Relaxed point defects in Sr3Ba3Lu2Ir2O12 (R32)

Each is one defect in a periodic cell, named by the atoms that it adds and removes. Nearby atoms may have rearranged, and its site needn't be the most stable one. Unless it was free, the lattice is the bulk crystal's, which may come from another functional.

Ba in place of one O atom (Ba10Ir6Lu6O35Sr9, charge +3, atomic moments summing to 0.8 μB), loosely relaxed in r2SCAN:
66
Lattice="5.01 -8.6776 0 -5.01 -8.6776 0 0 0 -11.4562" pbc="T T T"
Lu 4.675 -8.694 -11.391
Sr 3.147 -5.476 -11.438
Sr -1.846 -3.226 -11.449
O 0.592 -13.075 -11.201
O -1.573 -11.367 -11.071
O 1.106 -10.414 -11.056
Sr -0.727 -8.981 -10.574
Ir -0.068 -5.827 -10.485
O -3.416 -8.776 -10.377
O -0.731 -15.808 -9.881
O 3.966 -10.023 -9.867
Ba -3.178 -6.103 -9.552
Ba 1.297 -2.888 -9.58
Lu 0.045 -11.727 -9.541
Ba 1.962 -8.283 -9.39
O 1.6 -5.618 -9.194
O -0.978 -4.414 -9.192
O -0.738 -7.245 -9.023
Ir -4.955 -8.673 -8.628
O 0.543 -10.084 -8.117
O 0.956 -12.911 -7.985
O -1.599 -11.807 -8.046
Sr -1.334 -14.402 -7.608
Sr 3.187 -11.308 -7.649
Lu -0.01 -5.716 -7.628
Sr -1.874 -8.984 -7.549
O 3.526 -8.554 -7.295
O -4.012 -7.401 -7.281
O 0.734 -1.444 -7.308
Ir -0.014 -11.56 -6.724
O -0.958 -7.101 -6.166
O 1.65 -5.942 -6.125
O -0.69 -4.232 -6.091
Ba 1.84 -14.103 -5.752
Ba 1.361 -8.665 -5.814
Lu -4.965 -8.684 -5.706
Ba 1.833 -3.214 -5.733
O -0.983 -10.182 -5.469
O 1.618 -11.341 -5.372
O -0.662 -13.056 -5.348
Ir -0.011 -5.788 -4.792
Sr -1.744 -8.309 -4.263
O 0.737 -15.919 -4.166
O 3.411 -8.774 -4.226
O -4.063 -9.991 -4.143
Lu -0.069 -11.478 -3.889
Sr 3.122 -6.07 -3.861
Sr -1.373 -2.866 -3.861
O 0.616 -7.288 -3.507
O -1.607 -5.692 -3.439
O 0.929 -4.532 -3.448
Ir -4.958 -8.674 -2.804
O -1.057 -12.803 -2.353
O 1.578 -11.657 -2.392
O -0.803 -9.975 -2.33
Ba 1.143 -14.178 -2.101
Ba 1.804 -8.991 -1.957
Ba -3.246 -11.403 -1.921
Lu -0.002 -5.834 -1.92
O 4.027 -7.29 -1.516
O -0.705 -1.524 -1.514
Ba -2.389 -8.224 -1.316
Ir -0.034 -11.52 -0.991
O -1.678 -5.925 -0.418
O 0.663 -4.423 -0.354
O 0.771 -7.242 -0.314

Ba in place of one O atom (Ba10Ir6Lu6O35Sr9, charge +1, atomic moments summing to 0.6 μB), loosely relaxed in r2SCAN:
66
Lattice="5.01 -8.6776 0 -5.01 -8.6776 0 0 0 -11.4562" pbc="T T T"
Lu 4.838 -8.6 -11.443
O 0.593 -13.079 -11.213
O -1.563 -11.434 -11.077
O 1.11 -10.441 -11.072
Ir -0.043 -5.793 -10.477
Sr -0.759 -9.095 -10.425
O -3.295 -8.885 -10.184
O -0.721 -15.797 -9.872
O 4.019 -9.995 -9.905
Lu 0.049 -11.776 -9.554
Ba -3.176 -6.122 -9.615
Ba 1.3 -2.894 -9.582
Ba 1.992 -8.301 -9.495
O 1.61 -5.656 -9.157
O -0.961 -4.39 -9.167
O -0.74 -7.228 -9.013
Ir -4.97 -8.67 -8.616
O 0.485 -10.085 -8.176
O -1.619 -11.845 -8.07
O 0.958 -12.932 -7.994
Sr -1.345 -14.444 -7.603
Sr 3.191 -11.289 -7.637
Lu -0.022 -5.721 -7.614
Sr -1.962 -8.94 -7.507
O 3.475 -8.505 -7.334
O -4.052 -7.395 -7.257
O 0.668 -1.457 -7.281
Ir -0.042 -11.576 -6.751
O -1.006 -7.094 -6.126
O 1.638 -5.932 -6.121
O -0.712 -4.225 -6.088
Ba 1.29 -8.671 -5.87
Ba 1.825 -14.119 -5.73
Lu 4.961 -8.694 -5.659
Ba 1.817 -3.209 -5.725
O -1.011 -10.212 -5.478
O -0.691 -13.069 -5.387
O 1.592 -11.371 -5.417
Ir -0.021 -5.78 -4.782
O 3.262 -8.965 -4.387
O 0.619 -15.875 -4.197
O -3.989 -9.935 -4.158
Sr -1.821 -8.372 -4.166
Lu -0.053 -11.52 -3.897
Sr 3.133 -6.123 -3.873
Sr -1.394 -2.788 -3.862
O 0.653 -7.256 -3.505
O 0.928 -4.489 -3.457
O -1.601 -5.729 -3.423
Ir -4.875 -8.638 -2.754
O -1.055 -12.834 -2.368
O 1.595 -11.664 -2.396
O -0.775 -10.031 -2.41
Ba 1.132 -14.278 -2.059
Ba 1.821 -8.99 -1.987
Ba -3.22 -11.311 -1.918
Lu 0.035 -5.784 -1.927
O 3.946 -7.305 -1.549
O -0.659 -1.497 -1.492
Ba -2.207 -8.079 -1.146
Ir -0.023 -11.539 -1.015
O -1.615 -5.696 -0.427
O 0.763 -7.222 -0.317
O 0.751 -4.412 -0.339
Sr -1.837 -14.145 -0.014
Sr -1.815 -3.162 -0.02

Ba in place of one O atom (Ba10Ir6Lu6O35Sr9, charge -1, atomic moments summing to 0.6 μB), loosely relaxed in r2SCAN:
66
Lattice="5.01 -8.6776 0 -5.01 -8.6776 0 0 0 -11.4562" pbc="T T T"
Lu -4.911 -8.634 -11.396
Sr 3.185 -5.523 -11.436
O 0.651 -13.081 -11.144
O -1.571 -11.581 -11.066
O 0.992 -10.368 -11.08
Sr -1.204 -9.142 -10.576
Ir 0.006 -5.738 -10.523
O -0.689 -15.835 -9.852
O 4.022 -10.016 -9.886
Lu 0.036 -11.729 -9.55
O -3.371 -8.95 -9.621
Ba 1.898 -8.362 -9.589
Ba -3.123 -6.157 -9.619
Ba 1.274 -2.925 -9.552
O 1.643 -5.675 -9.168
O -0.97 -4.405 -9.174
O -0.688 -7.257 -9.119
Ir 4.939 -8.691 -8.508
O -1.629 -11.833 -8.054
O 0.494 -10.098 -8.115
O 0.959 -12.923 -8.004
Lu -0.02 -5.751 -7.665
Sr -1.353 -14.505 -7.641
Sr 3.153 -11.281 -7.638
Sr -1.973 -8.981 -7.549
O 3.288 -8.451 -7.279
O -4.132 -7.404 -7.192
O 0.525 -1.503 -7.198
Ir -0.05 -11.599 -6.736
O -1.003 -7.099 -6.187
O 1.632 -5.907 -6.156
O -0.757 -4.263 -6.141
Ba 1.223 -8.669 -5.8
Ba 1.805 -14.122 -5.733
Lu 4.847 -8.704 -5.652
Ba 1.796 -3.221 -5.749
O -1.038 -10.265 -5.451
O -0.705 -13.095 -5.385
O 1.595 -11.405 -5.409
Ir -0.014 -5.768 -4.818
Sr -2.061 -8.4 -4.395
O 3.193 -9.055 -4.344
O 0.564 -15.864 -4.217
O -4.052 -9.947 -4.192
Lu -0.015 -11.562 -3.879
Sr 3.184 -6.096 -3.867
Sr -1.374 -2.797 -3.851
O 0.849 -7.119 -3.494
O -1.601 -5.772 -3.454
O 0.871 -4.382 -3.532
Ir -4.881 -8.636 -2.761
O -1.02 -12.89 -2.373
O 1.64 -11.662 -2.357
O -0.66 -10.078 -2.409
Ba 1.165 -14.338 -1.95
Lu 0.095 -5.659 -1.964
Ba -3.149 -11.23 -1.918
Ba 1.895 -8.952 -1.946
Ba -1.816 -7.932 -1.548
O 4.065 -7.339 -1.45
O -0.601 -1.472 -1.453
Ir -0.007 -11.583 -1.005
O -1.538 -5.536 -0.46
O 0.923 -7.049 -0.406
O 0.808 -4.324 -0.342
Sr 3.18 -11.775 -0.014

Ba in place of one O atom (Ba10Ir6Lu6O35Sr9, charge -3, atomic moments summing to 0.5 μB), loosely relaxed in r2SCAN:
66
Lattice="5.01 -8.6776 0 -5.01 -8.6776 0 0 0 -11.4562" pbc="T T T"
Sr -1.681 -14.151 -11.427
Lu -4.758 -8.575 -11.381
Sr -1.175 -8.581 -11.392
O 0.746 -13.065 -11.094
O -1.583 -11.586 -11.127
O 0.868 -10.267 -11.012
Ir 0.155 -5.551 -10.57
O 4.02 -9.957 -9.991
O -3.013 -8.902 -10.017
O -0.645 -15.777 -9.927
Ba 1.922 -8.288 -9.585
Ba 1.327 -2.807 -9.577
Lu 0.008 -11.645 -9.536
Ba -3.093 -6.14 -9.537
O -1.004 -4.334 -9.226
O 1.736 -5.458 -9.149
O -0.48 -7.669 -8.692
Ir 4.815 -8.657 -8.554
O 1.007 -10.377 -8.089
O 0.788 -13.042 -7.987
O -1.58 -11.525 -8.009
Lu -0.085 -5.719 -7.829
Sr -2.167 -8.994 -7.679
Sr 3.259 -11.297 -7.594
Sr -1.353 -14.558 -7.506
O -4.132 -7.396 -7.271
O 0.544 -1.498 -7.319
Ir 0.03 -11.608 -6.681
Ba 0.845 -8.429 -6.503
O 1.473 -5.761 -6.359
O -1.198 -7.055 -6.105
O -0.746 -4.338 -6.123
Ba 1.82 -3.194 -5.783
Ba 1.776 -14.219 -5.709
Lu -5.007 -8.673 -5.721
O 3.214 -7.639 -5.716
O -0.779 -13.03 -5.348
O 1.621 -11.636 -5.308
O -0.869 -10.19 -5.334
Ir 0.023 -5.863 -4.881
Ba 2.32 -9.46 -4.181
O 0.739 -15.967 -4.143
O -4.103 -10.037 -4.136
Sr 3.248 -6.095 -3.854
Lu -0.042 -11.589 -3.794
Sr -1.091 -3.31 -3.782
Sr -1.813 -8.401 -3.742
O 0.754 -7.393 -3.584
O 1.239 -4.682 -3.641
O -1.546 -5.861 -3.493
Ir 4.899 -8.687 -2.853
O 1.68 -11.634 -2.354
O -0.911 -12.916 -2.284
O -0.61 -10.063 -2.269
Lu 0.046 -5.789 -1.977
Ba 1.432 -14.493 -1.903
Ba -3.204 -11.174 -1.881
O -0.319 -3.814 -1.675
O 4.165 -7.256 -1.469
Ba 1.982 -8.883 -1.36
O -3.042 -8.392 -1.345
O -0.667 -1.26 -1.272
Ir 0.043 -11.585 -0.968
O 1.189 -6.81 -0.348
O -1.468 -6.021 -0.331
Sr -1.797 -3.188 -0.017

Ba in place of one Lu atom (Ba10Ir6Lu5O36Sr9, charge -1), loosely relaxed in r2SCAN:
66
Lattice="5.01 -8.6776 0 -5.01 -8.6776 0 0 0 -11.4562" pbc="T T T"
Sr -1.848 -3.211 -11.451
O 0.643 -13.051 -11.102
O -1.596 -11.387 -11.098
O 0.964 -10.279 -11.098
Ir 0.002 -5.788 -10.479
O -0.75 -15.673 -9.674
O 3.934 -10.171 -9.672
O -3.172 -8.867 -9.67
Lu 0.007 -11.575 -9.554
Ba 1.877 -8.361 -9.525
Ba -3.17 -6.12 -9.527
Ba 1.295 -2.875 -9.529
O -0.633 -7.311 -9.144
O 1.635 -5.575 -9.143
O -0.997 -4.48 -9.141
Ir -5.007 -8.678 -8.512
O 0.957 -12.86 -8.004
O -1.589 -11.752 -8.007
O 0.64 -10.102 -8.005
Sr -1.347 -14.435 -7.616
Sr 3.158 -11.305 -7.615
Sr -1.803 -8.973 -7.606
Lu 0.003 -5.788 -7.637
O 3.395 -8.501 -7.237
O -4.047 -7.362 -7.237
O 0.659 -1.493 -7.24
Ir 0.002 -11.572 -6.673
O -0.973 -7.118 -6.122
O 1.646 -5.965 -6.121
O -0.666 -4.276 -6.122
Lu -5.002 -8.681 -5.728
Ba 1.298 -8.679 -5.731
Ba -3.154 -5.463 -5.725
Ba 1.855 -3.214 -5.729
O -0.667 -13.084 -5.337
O 1.643 -11.393 -5.336
O -0.973 -10.24 -5.335
Ir 0.003 -5.786 -4.785
O 0.657 -15.866 -4.218
O -4.046 -9.996 -4.218
O 3.394 -8.856 -4.221
Lu 0.002 -11.572 -3.821
Sr -1.804 -8.386 -3.849
Sr 3.158 -6.052 -3.839
Sr -1.347 -2.923 -3.847
O 0.642 -7.257 -3.454
O 0.955 -4.499 -3.451
O -1.588 -5.605 -3.45
Ir 0.002 -0.002 -2.944
O -0.997 -12.878 -2.315
O 1.637 -11.784 -2.314
O -0.631 -10.05 -2.314
Ba 1.294 -14.485 -1.929
Ba -3.168 -11.237 -1.93
Ba 1.875 -8.995 -1.931
Lu 0.008 -5.79 -1.903
O -3.173 -8.492 -1.787
O 3.932 -7.187 -1.784
O -0.751 -1.688 -1.785
Ir 0.003 -11.571 -0.977
O 0.963 -7.082 -0.356
O -1.596 -5.973 -0.359
O 0.642 -4.309 -0.357
Sr -1.847 -14.147 -0.004
Ba -5.008 -8.678 -0.002
Sr -1.305 -8.678 -0.003

Ba in place of one Ir atom (Ba10Ir5Lu6O36Sr9, charge -1), loosely relaxed in r2SCAN:
66
Lattice="5.01 -8.6776 0 -5.01 -8.6776 0 0 0 -11.4562" pbc="T T T"
O 0.748 -12.973 -11.116
O -1.591 -11.517 -11.113
O 0.838 -10.219 -11.113
Ir -0.001 -5.784 -10.511
O -0.706 -15.696 -10.183
O 3.928 -10.113 -10.185
O -3.225 -8.897 -10.192
Ba 1.86 -8.324 -9.653
Ba -3.131 -6.125 -9.65
Lu 0.002 -11.571 -9.586
Ba 1.267 -2.904 -9.647
O -0.618 -7.308 -9.186
O 1.624 -5.556 -9.183
O -1.012 -4.49 -9.185
Ba -5.008 -8.678 -8.417
O 0.809 -13 -8.037
O -1.644 -11.557 -8.039
O 0.833 -10.156 -8.038
Sr -1.511 -14.147 -7.626
Sr 2.986 -11.59 -7.625
Sr -1.476 -8.974 -7.62
Lu -0.003 -5.782 -7.645
Ir -0.002 -11.571 -6.705
O -3.362 -7.966 -6.671
O 3.567 -7.608 -6.674
O -0.207 -1.782 -6.679
O -0.74 -7.189 -6.121
O 1.587 -5.727 -6.12
O -0.846 -4.439 -6.118
Ba 1.457 -8.657 -5.707
Ba -3.218 -5.614 -5.712
Ba 1.75 -3.085 -5.71
Lu -0.001 -0.002 -5.487
O -0.725 -13.029 -5.382
O 1.622 -11.469 -5.381
O -0.903 -10.215 -5.383
Ir -0.001 -5.785 -4.784
O 0.538 -15.77 -4.029
O -3.91 -9.937 -4.028
O 3.366 -9.004 -4.027
Sr -1.861 -8.394 -3.958
Sr 3.188 -6.091 -3.952
Sr -1.333 -2.87 -3.953
Lu -0.004 -11.568 -3.848
O 0.809 -7.19 -3.457
O -1.622 -5.78 -3.456
O 0.809 -4.38 -3.456
Ir 5.008 -8.677 -2.787
O -0.961 -12.923 -2.355
O 1.652 -11.724 -2.355
O -0.694 -10.058 -2.354
Lu 0.002 -5.786 -1.952
Ba 1.295 -14.463 -1.897
Ba -3.156 -11.244 -1.901
Ba 1.855 -8.998 -1.893
O -3.335 -8.441 -1.568
O 3.967 -7.341 -1.568
O -0.638 -1.57 -1.568
Ir -0.002 -11.569 -1.006
O 0.962 -7.057 -0.38
O -1.583 -5.983 -0.383
O 0.62 -4.313 -0.381
Sr -1.325 -8.672 -0.131
Lu 5.005 -8.674 -0.05
Sr 3.166 -5.488 -0.134
Sr -1.84 -3.19 -0.125

Sr in place of one O atom (Ba9Ir6Lu6O35Sr10, charge +2), loosely relaxed in r2SCAN:
66
Lattice="5.01 -8.6776 0 -5.01 -8.6776 0 0 0 -11.4562" pbc="T T T"
Lu 4.746 -8.669 -11.432
O 0.626 -13.07 -11.192
O -1.562 -11.395 -11.062
O 1.115 -10.41 -11.053
Sr -0.732 -8.968 -10.632
Ir -0.056 -5.838 -10.482
O -3.343 -8.765 -10.429
O -0.706 -15.792 -9.893
O 4.002 -10.02 -9.892
Ba -3.165 -6.109 -9.553
Ba 1.299 -2.877 -9.583
Lu 0.047 -11.722 -9.535
Ba 1.987 -8.3 -9.436
O 1.603 -5.614 -9.186
O -0.98 -4.422 -9.185
O -0.709 -7.27 -9.019
Ir -4.944 -8.663 -8.635
O -1.613 -11.798 -8.05
O 0.559 -10.099 -8.123
O 0.936 -12.922 -7.977
Sr -1.331 -14.412 -7.606
Sr 3.191 -11.293 -7.637
Lu -0.019 -5.723 -7.616
Sr -1.891 -8.975 -7.53
O 3.53 -8.513 -7.338
O -4.02 -7.396 -7.278
O 0.703 -1.445 -7.301
Ir -0.031 -11.564 -6.717
O -0.988 -7.099 -6.143
O 1.643 -5.917 -6.125
O -0.71 -4.232 -6.091
Ba 1.328 -8.665 -5.85
Ba 1.828 -14.109 -5.735
Ba 1.821 -3.2 -5.714
Lu -0.003 -0.007 -5.66
O 1.586 -11.37 -5.371
O -0.99 -10.183 -5.449
O -0.685 -13.04 -5.333
Ir -0.019 -5.786 -4.783
O 3.319 -8.967 -4.378
O 0.637 -15.858 -4.169
Sr -1.806 -8.332 -4.189
O -3.951 -9.911 -4.135
Lu -0.075 -11.472 -3.863
Sr 3.142 -6.094 -3.861
Sr -1.386 -2.777 -3.868
O 0.674 -7.261 -3.511
O -1.614 -5.772 -3.426
O 0.897 -4.499 -3.443
Ir -4.829 -8.619 -2.722
O 1.588 -11.662 -2.385
O -1.046 -12.807 -2.342
O -0.816 -9.936 -2.266
Ba 1.165 -14.247 -2.058
Ba 1.855 -8.984 -2
Ba -3.248 -11.343 -1.913
Lu 0.002 -5.84 -1.922
O 4.01 -7.275 -1.524
O -0.671 -1.511 -1.512
Sr -2.325 -8.227 -1.263
Ir -0.019 -11.523 -0.982
O -1.669 -6.017 -0.419
O 0.643 -4.417 -0.352
O 0.813 -7.23 -0.321
Sr 3.158 -5.471 -0.002
Sr -1.825 -3.203 0.001

Sr in place of one O atom (Ba9Ir6Lu6O35Sr10, charge -2), relaxed in r2SCAN:
66
Lattice="5.01 -8.6776 0 -5.01 -8.6776 0 0 0 -11.4562" pbc="T T T"
Lu -4.893 -8.635 -11.373
Sr -1.764 -3.104 -11.429
Sr -1.784 -14.2 -11.338
O -1.559 -11.488 -11.039
O 1.087 -10.436 -11.048
O 0.483 -13.534 -10.774
Sr -1.131 -9.066 -10.787
Ir -0.003 -5.791 -10.496
O 4.07 -10.07 -9.851
O -0.693 -15.938 -9.796
O -3.347 -9.026 -9.661
Lu 0.094 -11.826 -9.615
Ba 1.916 -8.428 -9.555
Ba 1.315 -2.964 -9.505
Ba -3.092 -6.267 -9.445
O 1.657 -5.712 -9.157
O -0.939 -4.427 -9.155
O -0.613 -7.325 -9.114
Ir -0.032 -0.08 -8.467
O -1.572 -11.905 -8.098
O 0.621 -10.184 -8.096
O 1.083 -12.948 -7.948
Sr -1.841 -9.081 -7.697
Sr -1.326 -14.523 -7.635
Sr 3.115 -11.298 -7.61
Lu -0.008 -5.769 -7.642
O 3.3 -8.465 -7.253
O -4.074 -7.487 -7.108
O 0.546 -1.54 -7.138
Ir -0.024 -11.645 -6.761
O -0.999 -7.073 -6.198
O 1.616 -5.918 -6.13
O -0.783 -4.287 -6.127
Ba 1.78 -14.08 -5.65
O -1.157 -10.3 -5.688
Ba 1.157 -8.668 -5.716
Ba 1.783 -3.259 -5.736
Lu 4.782 -8.721 -5.614
O -0.725 -13.07 -5.371
O 1.563 -11.385 -5.386
Ir -0.016 -5.734 -4.771
Sr -2.239 -8.471 -4.666
O 3.135 -9.069 -4.329
O 0.516 -15.83 -4.185
O -4.125 -9.978 -4.17
Lu -0.08 -11.367 -3.86
Sr 3.238 -6.024 -3.826
Sr -1.393 -2.786 -3.827
O 0.818 -4.297 -3.504
O 0.952 -6.963 -3.397
O -1.592 -5.677 -3.373
O -0.668 -9.406 -3.224
Ir -4.856 -8.605 -2.734
O -1.038 -12.761 -2.421
O 1.606 -11.593 -2.402
Ba 1.862 -8.946 -1.957
Ba -3.097 -11.16 -1.885
Sr -1.773 -7.81 -1.946
Lu 0.129 -5.592 -1.91
Ba 1.153 -14.197 -1.794
O 4.12 -7.284 -1.408
O -0.563 -1.46 -1.41
Ir -0.015 -11.486 -1.019
O 0.742 -7.174 -0.396
O -1.554 -5.676 -0.44
O 0.795 -4.312 -0.299

Sr in place of one O atom (Ba9Ir6Lu6O35Sr10, charge -1, atomic moments summing to 0.5 μB), loosely relaxed in r2SCAN:
66
Lattice="5.01 -8.6776 0 -5.01 -8.6776 0 0 0 -11.4562" pbc="T T T"
Lu -4.93 -8.658 -11.36
Sr -1.778 -3.124 -11.412
Sr -1.788 -14.203 -11.342
O -1.561 -11.459 -11.039
O 1.074 -10.427 -11.038
O 0.49 -13.539 -10.799
Sr -1.047 -9.04 -10.816
Ir -0.015 -5.811 -10.493
O 4.069 -10.047 -9.876
O -0.696 -15.939 -9.812
O -3.333 -8.98 -9.753
Lu 0.093 -11.837 -9.615
Ba 1.923 -8.417 -9.532
Ba 1.311 -2.955 -9.509
Ba -3.1 -6.237 -9.411
O 1.65 -5.7 -9.165
O -0.938 -4.429 -9.16
O -0.619 -7.328 -9.105
Ir -0.015 -0.069 -8.484
O -1.574 -11.914 -8.102
O 0.588 -10.17 -8.116
O 1.089 -12.94 -7.946
Sr -1.855 -9.087 -7.709
Sr -1.333 -14.507 -7.633
Sr 3.121 -11.304 -7.611
Lu -0.005 -5.76 -7.635
O 3.33 -8.501 -7.256
O 0.584 -1.523 -7.153
O -4.072 -7.474 -7.116
Ir -0.026 -11.637 -6.769
O -0.983 -7.066 -6.189
O 1.621 -5.913 -6.123
O -0.781 -4.285 -6.118
O -1.156 -10.295 -5.696
Ba 1.164 -8.666 -5.705
Ba 1.787 -3.255 -5.727
Ba 1.783 -14.07 -5.634
Lu 4.809 -8.719 -5.616
O -0.715 -13.065 -5.371
O 1.567 -11.365 -5.391
Ir -0.014 -5.739 -4.76
Sr -2.23 -8.472 -4.68
O 3.176 -9.018 -4.3
O 0.534 -15.842 -4.161
O -4.121 -9.978 -4.151
Lu -0.086 -11.356 -3.872
Sr 3.236 -6.026 -3.83
Sr -1.397 -2.768 -3.831
O 0.799 -4.299 -3.486
O 0.955 -6.965 -3.389
O -1.592 -5.734 -3.363
O -0.651 -9.382 -3.236
Ir -4.843 -8.613 -2.703
O -1.045 -12.744 -2.423
O 1.596 -11.608 -2.407
Ba 1.858 -8.956 -1.958
Ba -3.109 -11.18 -1.88
Sr -1.783 -7.847 -1.945
Lu 0.115 -5.619 -1.903
Ba 1.129 -14.179 -1.822
O 4.122 -7.292 -1.395
O -0.576 -1.474 -1.399
Ir -0.025 -11.47 -1.02
O 0.722 -7.205 -0.389
O -1.593 -5.781 -0.418
O 0.753 -4.319 -0.298

Sr in place of one Lu atom (Ba9Ir6Lu5O36Sr10, charge -1), loosely relaxed in r2SCAN:
66
Lattice="5.01 -8.6776 0 -5.01 -8.6776 0 0 0 -11.4562" pbc="T T T"
Sr -1.831 -3.179 -11.45
O 0.648 -13.045 -11.1
O -1.593 -11.394 -11.097
O 0.955 -10.278 -11.097
Ir 0.002 -5.788 -10.482
O -0.722 -15.731 -9.77
O 3.969 -10.117 -9.769
O -3.236 -8.864 -9.768
Lu 0.007 -11.575 -9.553
Ba 1.874 -8.364 -9.542
Ba -3.172 -6.116 -9.544
Ba 1.298 -2.876 -9.544
O -0.65 -7.307 -9.145
O 1.641 -5.59 -9.144
O -0.987 -4.467 -9.143
Ir -5.007 -8.679 -8.554
O 0.953 -12.864 -8.005
O -1.59 -11.747 -8.008
O 0.646 -10.103 -8.006
Sr -1.341 -14.46 -7.639
Sr 3.178 -11.288 -7.638
Sr -1.827 -8.966 -7.63
Lu 0.004 -5.788 -7.635
O 3.402 -8.503 -7.251
O -4.051 -7.367 -7.251
O 0.657 -1.487 -7.253
Ir 0.002 -11.572 -6.675
O -0.976 -7.122 -6.122
O 1.651 -5.966 -6.12
O -0.668 -4.272 -6.121
Lu -5.002 -8.681 -5.729
Ba 1.296 -8.679 -5.731
Ba -3.153 -5.461 -5.726
Ba 1.856 -3.217 -5.729
O -0.669 -13.089 -5.338
O 1.648 -11.392 -5.335
O -0.975 -10.236 -5.335
Ir 0.003 -5.787 -4.783
O 0.656 -15.872 -4.205
O -4.05 -9.99 -4.204
O 3.401 -8.855 -4.207
Lu 0.001 -11.573 -3.822
Sr -1.828 -8.393 -3.825
Sr 3.178 -6.069 -3.815
Sr -1.341 -2.899 -3.823
O 0.647 -7.256 -3.452
O 0.951 -4.495 -3.451
O -1.589 -5.61 -3.448
Ir 0.002 -0.002 -2.902
O -0.987 -12.891 -2.313
O 1.643 -11.768 -2.313
O -0.648 -10.053 -2.313
Ba 1.296 -14.483 -1.913
Ba -3.169 -11.24 -1.914
Ba 1.873 -8.991 -1.912
Lu 0.009 -5.789 -1.903
O -3.238 -8.495 -1.69
O 3.967 -7.241 -1.687
O -0.723 -1.63 -1.689
Ir 0.003 -11.571 -0.975
O 0.954 -7.083 -0.357
O -1.593 -5.965 -0.361
O 0.647 -4.315 -0.358
Sr -1.829 -14.179 -0.004
Sr -1.34 -8.678 -0.003
Sr 0.001 -0.001 -0.001

Sr in place of one Ir atom (Ba9Ir5Lu6O36Sr10, charge -1), loosely relaxed in r2SCAN:
66
Lattice="5.01 -8.6776 0 -5.01 -8.6776 0 0 0 -11.4562" pbc="T T T"
O 0.754 -12.973 -11.1
O -1.594 -11.521 -11.098
O 0.834 -10.212 -11.098
Ir -0.002 -5.784 -10.46
O -0.67 -15.712 -10.192
O 3.92 -10.073 -10.197
O -3.258 -8.92 -10.199
Lu 0 -11.57 -9.561
Ba 1.862 -8.333 -9.568
Ba -3.144 -6.126 -9.568
Ba 1.272 -2.893 -9.565
O -0.634 -7.309 -9.123
O 1.632 -5.568 -9.121
O -1.007 -4.477 -9.123
Sr -0.001 -0.001 -8.604
O 0.861 -12.944 -8.007
O -1.621 -11.631 -8.008
O 0.757 -10.136 -8.006
Sr -1.45 -14.296 -7.584
Sr 3.085 -11.46 -7.578
Sr -1.637 -8.953 -7.576
Lu -0.003 -5.783 -7.594
O 3.399 -7.994 -7.029
O -3.613 -7.623 -7.033
O 0.215 -1.739 -7.035
Ir -0.002 -11.571 -6.682
O -0.861 -7.155 -6.067
O 1.617 -5.846 -6.066
O -0.758 -4.352 -6.065
Ba 1.369 -8.656 -5.687
Ba -3.173 -5.535 -5.692
Ba 1.798 -3.161 -5.685
Lu 0.002 -0.003 -5.696
O -0.698 -13.068 -5.354
O 1.641 -11.424 -5.353
O -0.949 -10.219 -5.354
Ir -0.001 -5.785 -4.734
O 3.4 -8.962 -4.15
O 0.558 -15.818 -4.148
O -3.961 -9.93 -4.148
Sr -1.854 -8.394 -3.852
Lu -0.004 -11.568 -3.836
Sr 3.187 -6.087 -3.847
Sr -1.336 -2.874 -3.848
O 0.747 -7.216 -3.408
O -1.614 -5.715 -3.407
O 0.861 -4.42 -3.408
Ir 5.008 -8.677 -2.882
O -0.958 -12.922 -2.333
O 1.649 -11.724 -2.333
O -0.694 -10.061 -2.331
Ba 1.291 -14.471 -1.881
Ba -3.161 -11.236 -1.885
Ba 1.866 -9.002 -1.882
Lu 0.002 -5.784 -1.889
O -3.333 -8.456 -1.62
O 3.979 -7.334 -1.618
O -0.651 -1.565 -1.619
Ir -0.002 -11.568 -0.982
O 0.974 -7.053 -0.339
O -1.586 -5.995 -0.34
O 0.611 -4.305 -0.338
Sr -1.325 -8.676 -0.078
Lu 5.008 -8.676 -0.101
Sr 3.167 -5.484 -0.083
Sr -1.842 -3.192 -0.076

Lu in place of one O atom (Ba9Ir6Lu7O35Sr9, charge +1), loosely relaxed in r2SCAN:
66
Lattice="5.01 -8.6776 0 -5.01 -8.6776 0 0 0 -11.4562" pbc="T T T"
Sr 3.184 -5.563 -11.454
Sr 3.181 -11.756 -11.427
Lu -4.964 -8.697 -11.324
O 0.775 -13.044 -11.19
O -1.58 -11.599 -11.035
O 1.016 -10.358 -11.042
Sr -1.014 -8.971 -10.731
Ir -0.084 -5.908 -10.544
O -0.67 -15.811 -9.856
O 4.036 -10.034 -9.873
O -3.336 -8.889 -9.728
Ba 1.273 -2.927 -9.563
Lu 0.034 -11.724 -9.53
Ba 1.94 -8.355 -9.509
Ba -3.164 -6.149 -9.537
O 1.572 -5.591 -9.285
O -1.057 -4.482 -9.235
O -0.641 -7.331 -9.051
Ir 4.991 -8.678 -8.503
O 0.56 -10.14 -8.095
O 0.895 -12.945 -7.98
O -1.635 -11.793 -8.028
Lu -0.023 -5.72 -7.683
Sr -1.348 -14.475 -7.628
Sr 3.17 -11.261 -7.634
Sr -1.937 -9.002 -7.59
O 3.363 -8.467 -7.26
O -4.104 -7.397 -7.181
O 0.573 -1.48 -7.204
Ir -0.051 -11.579 -6.698
O -1.021 -7.012 -6.236
O 1.634 -5.922 -6.18
O -0.706 -4.204 -6.153
Ba 1.802 -14.059 -5.763
Ba 1.259 -8.65 -5.827
Ba 1.81 -3.187 -5.712
Lu 4.899 -8.687 -5.615
O -1.009 -10.196 -5.432
O -0.7 -13.033 -5.289
O 1.568 -11.371 -5.345
Ir -0.013 -5.724 -4.844
Sr -1.95 -8.241 -4.432
O 3.241 -8.924 -4.301
O 0.64 -15.84 -4.185
O -3.974 -9.916 -4.143
Sr 3.138 -6.084 -3.873
Sr -1.396 -2.781 -3.853
Lu -0.087 -11.45 -3.837
O 0.706 -7.217 -3.561
O -1.605 -5.415 -3.521
O 0.967 -4.54 -3.484
Ir -4.694 -8.59 -2.688
O -1.01 -12.837 -2.338
O 1.587 -11.574 -2.347
O -0.873 -9.936 -2.164
Ba 1.233 -14.232 -2.071
Ba 1.937 -8.927 -1.956
Lu -0.065 -5.907 -2.001
Ba -3.26 -11.427 -1.872
Lu -2.267 -8.348 -1.635
O -0.581 -1.435 -1.451
O -0.793 -15.98 -1.42
Ir -0.021 -11.548 -0.952
O -1.66 -6.611 -0.459
O 1.003 -7.118 -0.359
O 0.415 -4.421 -0.426
